Relaxed crystal structures

Nb4C3H (Pm-3m), relaxed in r2SCAN:
{"group": "Pm-3m", "cell": {"a": 4.45}, "sites": [["Nb", "1a", 0, 0, 0], ["Nb", "3c", 0, 0.5, 0.5], ["C", "3d", 0.5, 0, 0], ["H", "1b", 0.5, 0.5, 0.5]]}

Th4C3P (Pm-3m), relaxed in PBEsol:
{"group": "Pm-3m", "cell": {"a": 5.464}, "sites": [["Th", "1a", 0, 0, 0], ["Th", "3c", 0, 0.5, 0.5], ["C", "3d", 0.5, 0, 0], ["P", "1b", 0.5, 0.5, 0.5]]}

YTh3C3O (Pm-3m), relaxed in r2SCAN:
{"group": "Pm-3m", "cell": {"a": 5.238}, "sites": [["Y", "1a", 0, 0, 0], ["Th", "3c", 0, 0.5, 0.5], ["C", "3d", 0.5, 0, 0], ["O", "1b", 0.5, 0.5, 0.5]]}

Ti6NbC (P-3m1), relaxed in r2SCAN:
{"group": "P-3m1", "cell": {"a": 2.98, "c": 16.687}, "sites": [["C", "1a", 0, 0, 0], ["Ti", "2d", "1/3", "2/3", 0.0714], ["Ti", "2d", "2/3", "1/3", 0.2201], ["Ti", "2d", "1/3", "2/3", 0.3563], ["Nb", "1b", 0, 0, 0.5]]}

Ti4PbC2Bi (P-6m2), relaxed in r2SCAN:
{"group": "P-6m2", "cell": {"a": 3.252, "c": 13.769}, "sites": [["Pb", "1c", "1/3", "2/3", 0], ["Ti", "2i", "2/3", "1/3", 0.1745], ["C", "2g", 0, 0, 0.2516], ["Ti", "2h", "1/3", "2/3", 0.3281], ["Bi", "1f", "2/3", "1/3", 0.5]]}

Nb4Sn2CH (P-3m1), relaxed in r2SCAN:
{"group": "P-3m1", "cell": {"a": 3.264, "c": 13.51}, "sites": [["C", "1a", 0, 0, 0], ["Nb", "2d", "1/3", "2/3", 0.0851], ["Sn", "2d", "2/3", "1/3", 0.2556], ["Nb", "2d", "1/3", "2/3", 0.424], ["H", "1b", 0, 0, 0.5]]}

Hf3NbPb2C2 (P3m1), relaxed in r2SCAN:
{"group": "P3m1", "cell": {"a": 3.36, "c": 14.421}, "sites": [["Hf", "1a", 0, 0, 0], ["Hf", "1a", 0, 0, 0.3425], ["Hf", "1b", "1/3", "2/3", 0.5089], ["Nb", "1b", "1/3", "2/3", 0.8438], ["Pb", "1a", 0, 0, 0.6798], ["Pb", "1b", "1/3", "2/3", 0.1719], ["C", "1c", "2/3", "1/3", 0.4252], ["C", "1c", "2/3", "1/3", 0.9205]]}

Sc3OsC4 (Immm), relaxed in PBEsol:
{"group": "Immm", "cell": {"a": 3.31, "b": 4.448, "c": 12.259}, "sites": [["Os", "2a", 0, 0, 0], ["Sc", "2c", 0.5, 0.5, 0], ["Sc", "4j", 0.5, 0, 0.1913], ["C", "8l", 0, 0.3377, 0.1275]]}
